Relaxed structures from a DFT study of the etch step (*O)3SiH + HF(g) + NH3(g) → (*O)2SiHF + *OH + NH3(g) (HF breaking the Si-O back bond, with NH3 as the proton's relay) on α-cristobalite SiO2(101) with 4.9 Si-H per nm²

They can include metastable forms, forms that only their symmetry keeps from distorting, and reference structures, such as a clean host or a free molecule. Many lattices were held, and may come from another functional. Learned potentials proposed many of the starting structures, and made any amorphous part.

A slab (1 F, 20 H, 1 N, 56 O and 32 Si atoms), relaxed in r2SCAN+rVV10 with the first 40 atoms held:
110
Lattice="12.8567 0 0 -2.0524 12.6918 0 0 0 25" pbc="T T F"
H 7.08 2.814 6
H 3.353 5.987 6
H -0.375 9.16 6
H 8.755 12.333 6
H 1.73 0.184 6.474
H 10.859 3.357 6.474
H 7.132 6.53 6.474
H 3.405 9.703 6.474
O 5.86 1.102 7.332
O 2.133 4.275 7.332
O 11.262 7.448 7.332
O 7.535 10.621 7.332
Si 6.589 2.542 7.355
Si 2.862 5.715 7.355
Si -0.866 8.888 7.355
Si 8.264 12.061 7.355
Si 2.254 0.295 7.843
O 9.267 0.518 7.774
Si 11.383 3.467 7.843
O 5.539 3.691 7.774
Si 7.656 6.64 7.843
O 1.812 6.864 7.774
Si 3.929 9.813 7.843
O 10.941 10.037 7.774
O 0 2.816 7.898
O 9.129 5.989 7.898
O 5.402 9.162 7.898
O 1.675 12.335 7.898
Si 5.232 0.017 8.345
O 2.383 1.84 8.29
Si 1.505 3.19 8.345
O 11.512 5.013 8.29
Si 10.634 6.363 8.345
O 7.785 8.186 8.29
Si 6.907 9.536 8.345
O 4.058 11.358 8.29
O 7.806 2.577 8.414
O 4.078 5.75 8.414
O 0.351 8.923 8.414
O 9.481 12.096 8.414
Si 5.378 4.896 8.834
Si 1.65 8.067 8.844
Si 10.778 11.239 8.845
Si 9.101 1.714 8.851
O 10.406 2.674 8.867
O 6.685 5.844 8.871
O 2.955 9.017 8.867
O -0.775 12.195 8.866
O 5.285 0.632 9.84
O 1.534 3.82 9.836
O 10.667 6.994 9.835
O 6.949 10.16 9.827
O 8.879 1.125 10.331
O 5.169 4.306 10.326
O 1.439 7.473 10.33
O 10.576 10.648 10.331
Si 4.726 0.351 11.328
O 0.217 2.124 11.339
Si 0.965 3.553 11.32
O 9.338 5.301 11.312
Si 10.085 6.742 11.316
Si 6.32 10.027 11.313
O 1.827 11.661 11.297
O 5.527 8.597 11.361
O 5.385 11.278 11.626
O 3.711 1.579 11.686
O -0.067 4.723 11.735
O 9.038 7.897 11.717
Si 9.466 1.236 11.832
Si 5.77 4.534 11.798
Si 2.034 7.656 11.821
Si -1.696 10.807 11.829
O 10.959 0.613 11.88
O 3.498 6.982 11.929
O -0.235 10.13 11.937
O 7.22 3.839 11.972
O 9.621 2.817 12.23
O 5.915 6.09 12.195
O 2.183 9.209 12.234
Si 12.456 1.007 12.341
Si 8.77 4.177 12.316
Si 5 7.436 12.343
Si 1.28 10.551 12.34
O -1.542 12.363 12.255
O 2.182 3.588 12.393
O 11.277 6.749 12.409
O 7.542 9.958 12.387
O 5.845 0.339 12.473
Si 3.504 2.741 12.779
Si -0.25 5.918 12.821
O 1.036 6.896 12.841
Si 8.841 9.101 12.801
O 10.155 10.049 12.837
O 8.523 0.512 12.895
O 4.794 3.755 12.854
Si 5.134 12.231 13.037
H 12.481 1.523 13.719
H 8.842 4.673 13.711
H 5.061 7.87 13.746
H 1.342 11.069 13.714
H 5.076 11.057 13.931
H 3.368 2.201 14.14
H 8.659 8.54 14.145
H 5.971 3.18 14.224
H -0.426 5.372 14.171
F 6.873 0.403 14.663
H 6.772 1.7 14.767
H 7.53 3.302 14.786
N 6.643 2.821 14.916
H 6.297 3.01 15.851

A slab (1 F, 20 H, 1 N, 56 O and 32 Si atoms), relaxed in r2SCAN+rVV10 with the first 40 atoms held:
110
Lattice="12.8567 0 0 -2.0524 12.6918 0 0 0 25" pbc="T T F"
H 7.08 2.814 6
H 3.353 5.987 6
H -0.375 9.16 6
H 8.755 12.333 6
H 1.73 0.184 6.474
H 10.859 3.357 6.474
H 7.132 6.53 6.474
H 3.405 9.703 6.474
O 5.86 1.102 7.332
O 2.133 4.275 7.332
O 11.262 7.448 7.332
O 7.535 10.621 7.332
Si 6.589 2.542 7.355
Si 2.862 5.715 7.355
Si -0.866 8.888 7.355
Si 8.264 12.061 7.355
Si 2.254 0.295 7.843
O 9.267 0.518 7.774
Si 11.383 3.467 7.843
O 5.539 3.691 7.774
Si 7.656 6.64 7.843
O 1.812 6.864 7.774
Si 3.929 9.813 7.843
O 10.941 10.037 7.774
O 0 2.816 7.898
O 9.129 5.989 7.898
O 5.402 9.162 7.898
O 1.675 12.335 7.898
Si 5.232 0.017 8.345
O 2.383 1.84 8.29
Si 1.505 3.19 8.345
O 11.512 5.013 8.29
Si 10.634 6.363 8.345
O 7.785 8.186 8.29
Si 6.907 9.536 8.345
O 4.058 11.358 8.29
O 7.806 2.577 8.414
O 4.078 5.75 8.414
O 0.351 8.923 8.414
O 9.481 12.096 8.414
Si 5.377 4.893 8.843
Si 1.647 8.062 8.842
Si 10.773 11.238 8.844
Si 9.103 1.715 8.85
O 10.407 2.674 8.862
O 6.681 5.847 8.868
O 2.952 9.019 8.87
O -0.773 12.187 8.868
O 1.556 3.837 9.826
O 10.707 7.023 9.82
O 6.929 10.154 9.844
O 5.268 0.613 9.856
O 8.9 1.119 10.329
O 5.179 4.299 10.334
O 1.439 7.427 10.31
O 10.517 10.652 10.323
O 9.302 5.354 11.223
Si 4.652 0.334 11.321
O 0.341 2.089 11.327
Si 1.019 3.549 11.316
Si 10.116 6.746 11.29
O 5.631 8.449 11.343
Si 6.395 9.88 11.341
O 1.806 11.614 11.278
O 3.649 1.541 11.704
O -0.062 4.67 11.737
O 9.101 7.921 11.711
O 11.031 0.646 11.783
Si 9.564 1.34 11.791
Si 5.809 4.447 11.812
Si 2.031 7.597 11.802
O -0.267 10.061 11.813
Si -1.706 10.789 11.801
O 5.394 11.057 11.79
O 7.283 3.796 11.893
O 3.51 6.956 11.903
O 9.773 2.931 12.086
O 2.134 9.156 12.196
O -1.497 12.333 12.234
Si 12.518 0.992 12.307
Si 8.81 4.213 12.255
O 5.915 5.994 12.269
Si 1.219 10.487 12.291
O 2.241 3.636 12.381
O 11.291 6.7 12.4
Si 5.018 7.343 12.353
O 7.586 9.895 12.426
O 5.786 0.265 12.488
Si 3.513 2.726 12.803
O 4.862 3.629 12.845
Si -0.243 5.863 12.822
O 1.053 6.831 12.831
Si 8.91 9.07 12.84
O 8.638 0.699 12.921
O 10.185 10.062 12.867
Si 4.53 11.637 13.02
H 3.568 10.608 13.412
H 8.224 1.31 13.607
H 8.888 4.722 13.636
H 12.514 1.497 13.689
H 5.048 7.849 13.733
H 1.183 11.001 13.665
H 3.315 2.181 14.151
H 6.493 2.542 14.239
H -0.422 5.328 14.174
H 8.744 8.489 14.176
F 5.233 11.906 14.417
N 7.326 2.206 14.715
H 7.721 2.985 15.229
H 7.032 1.508 15.391

A slab (1 F, 20 H, 1 N, 56 O and 32 Si atoms), relaxed in r2SCAN+rVV10 with the first 40 atoms held:
110
Lattice="12.8567 0 0 -2.0524 12.6918 0 0 0 25" pbc="T T F"
H 7.08 2.814 6
H 3.353 5.987 6
H -0.375 9.16 6
H 8.755 12.333 6
H 1.73 0.184 6.474
H 10.859 3.357 6.474
H 7.132 6.53 6.474
H 3.405 9.703 6.474
O 5.86 1.102 7.332
O 2.133 4.275 7.332
O 11.262 7.448 7.332
O 7.535 10.621 7.332
Si 6.589 2.542 7.355
Si 2.862 5.715 7.355
Si -0.866 8.888 7.355
Si 8.264 12.061 7.355
Si 2.254 0.295 7.843
O 9.267 0.518 7.774
Si 11.383 3.467 7.843
O 5.539 3.691 7.774
Si 7.656 6.64 7.843
O 1.812 6.864 7.774
Si 3.929 9.813 7.843
O 10.941 10.037 7.774
O 0 2.816 7.898
O 9.129 5.989 7.898
O 5.402 9.162 7.898
O 1.675 12.335 7.898
Si 5.232 0.017 8.345
O 2.383 1.84 8.29
Si 1.505 3.19 8.345
O 11.512 5.013 8.29
Si 10.634 6.363 8.345
O 7.785 8.186 8.29
Si 6.907 9.536 8.345
O 4.058 11.358 8.29
O 7.806 2.577 8.414
O 4.078 5.75 8.414
O 0.351 8.923 8.414
O 9.481 12.096 8.414
Si 9.104 1.72 8.844
Si 5.377 4.893 8.846
Si 1.65 8.066 8.845
Si 10.779 11.238 8.846
O 10.41 2.672 8.868
O 6.682 5.846 8.867
O 2.954 9.02 8.867
O -0.773 12.193 8.868
O 5.261 0.651 9.831
O 1.54 3.817 9.835
O 10.682 6.985 9.835
O 6.918 10.168 9.831
O 8.903 1.127 10.334
O 5.172 4.3 10.331
O 1.444 7.473 10.33
O 10.573 10.655 10.337
Si 4.704 0.386 11.32
O 0.21 2.119 11.313
Si 0.968 3.55 11.318
O 9.342 5.299 11.324
Si 10.107 6.723 11.317
Si 6.382 9.909 11.333
O 1.913 11.64 11.338
O 5.64 8.476 11.371
O 3.652 1.543 11.724
O -0.074 4.714 11.722
O 9.078 7.904 11.699
O 5.345 11.077 11.745
Si 9.501 1.298 11.823
Si 5.772 4.466 11.823
Si 2.058 7.63 11.818
Si -1.672 10.809 11.825
O 10.966 0.623 11.938
O 7.239 3.79 11.907
O 3.526 6.967 11.891
O -0.202 10.149 11.899
O 9.649 2.85 12.247
O 5.928 6.015 12.248
O 2.2 9.184 12.245
Si 12.483 1.02 12.347
Si 8.744 4.193 12.347
O -1.535 12.363 12.264
O 5.917 0.442 12.387
O 2.161 3.572 12.407
O 11.302 6.75 12.406
Si 5.027 7.36 12.377
O 7.629 9.972 12.357
Si 1.308 10.529 12.35
Si 3.485 2.729 12.822
O 4.777 3.701 12.837
Si -0.235 5.902 12.821
O 1.064 6.865 12.835
Si 8.898 9.075 12.81
Si 5.156 12.261 12.839
O 8.526 0.53 12.861
O 10.204 10.048 12.86
H 12.536 1.543 13.722
H 8.789 4.705 13.724
H 1.341 11.038 13.729
H 5.042 7.846 13.759
H 8.712 8.511 14.145
H 3.308 2.181 14.17
H -0.412 5.352 14.168
H 4.955 11.746 14.191
H 7.889 12.342 14.389
H 9.179 11.367 14.645
N 8.281 11.652 15.025
H 7.203 10.482 15.14
F 6.503 9.795 15.175
H 8.454 12.108 15.914

A slab (1 F, 20 H, 1 N, 56 O and 32 Si atoms), relaxed in r2SCAN+rVV10 with the first 40 atoms held:
110
Lattice="12.8567 0 0 -2.0524 12.6918 0 0 0 25" pbc="T T F"
H 7.08 2.814 6
H 3.353 5.987 6
H -0.375 9.16 6
H 8.755 12.333 6
H 1.73 0.184 6.474
H 10.859 3.357 6.474
H 7.132 6.53 6.474
H 3.405 9.703 6.474
O 5.86 1.102 7.332
O 2.133 4.275 7.332
O 11.262 7.448 7.332
O 7.535 10.621 7.332
Si 6.589 2.542 7.355
Si 2.862 5.715 7.355
Si -0.866 8.888 7.355
Si 8.264 12.061 7.355
Si 2.254 0.295 7.843
O 9.267 0.518 7.774
Si 11.383 3.467 7.843
O 5.539 3.691 7.774
Si 7.656 6.64 7.843
O 1.812 6.864 7.774
Si 3.929 9.813 7.843
O 10.941 10.037 7.774
O 0 2.816 7.898
O 9.129 5.989 7.898
O 5.402 9.162 7.898
O 1.675 12.335 7.898
Si 5.232 0.017 8.345
O 2.383 1.84 8.29
Si 1.505 3.19 8.345
O 11.512 5.013 8.29
Si 10.634 6.363 8.345
O 7.785 8.186 8.29
Si 6.907 9.536 8.345
O 4.058 11.358 8.29
O 7.806 2.577 8.414
O 4.078 5.75 8.414
O 0.351 8.923 8.414
O 9.481 12.096 8.414
Si 9.104 1.719 8.847
Si 5.377 4.894 8.843
Si 1.649 8.066 8.844
Si 10.779 11.239 8.844
O 10.41 2.672 8.866
O 6.682 5.847 8.868
O 2.954 9.019 8.868
O -0.773 12.192 8.867
O 5.268 0.639 9.836
O 1.545 3.816 9.836
O 10.669 6.981 9.839
O 6.929 10.16 9.838
O 8.894 1.123 10.328
O 5.163 4.312 10.334
O 1.444 7.468 10.329
O 10.575 10.641 10.328
Si 4.729 0.34 11.326
O 0.271 2.067 11.307
Si 0.99 3.513 11.319
O 9.393 5.221 11.305
Si 10.111 6.666 11.32
O 5.652 8.408 11.301
Si 6.376 9.857 11.324
O 1.93 11.597 11.323
O 3.675 1.494 11.745
O -0.066 4.657 11.747
O 9.054 7.811 11.748
O 11 0.594 11.846
Si 9.52 1.243 11.816
Si 5.793 4.437 11.814
Si 2.054 7.603 11.818
Si -1.666 10.772 11.816
O 5.31 10.98 11.774
O 7.26 3.785 11.864
O 3.524 6.934 11.887
O -0.194 10.109 11.878
Si 12.495 0.977 12.328
O 9.658 2.789 12.269
Si 8.768 4.136 12.349
O 5.923 5.979 12.304
Si 5.028 7.331 12.335
O 2.203 9.149 12.268
Si 1.31 10.5 12.341
O -1.521 12.317 12.272
O 5.938 0.379 12.393
O 2.196 3.549 12.398
O 11.318 6.712 12.4
O 7.59 9.876 12.392
O 8.578 0.407 12.812
Si 3.506 2.693 12.82
O 4.8 3.669 12.837
Si -0.229 5.859 12.826
O 1.076 6.819 12.833
Si 8.902 9.025 12.816
O 10.209 9.979 12.822
Si 5.184 12.208 12.844
H 12.512 1.509 13.698
H 8.816 4.722 13.693
H 5.054 7.872 13.704
H 1.331 11.021 13.715
H 3.33 2.177 14.182
H -0.406 5.331 14.182
H 8.721 8.502 14.175
H 4.986 11.691 14.2
F 7.554 2.491 14.604
H 7.064 3.273 14.949
H 5.35 4.474 14.931
H 6.675 5.409 15.127
N 6.244 4.535 15.409
H 6.071 4.583 16.407
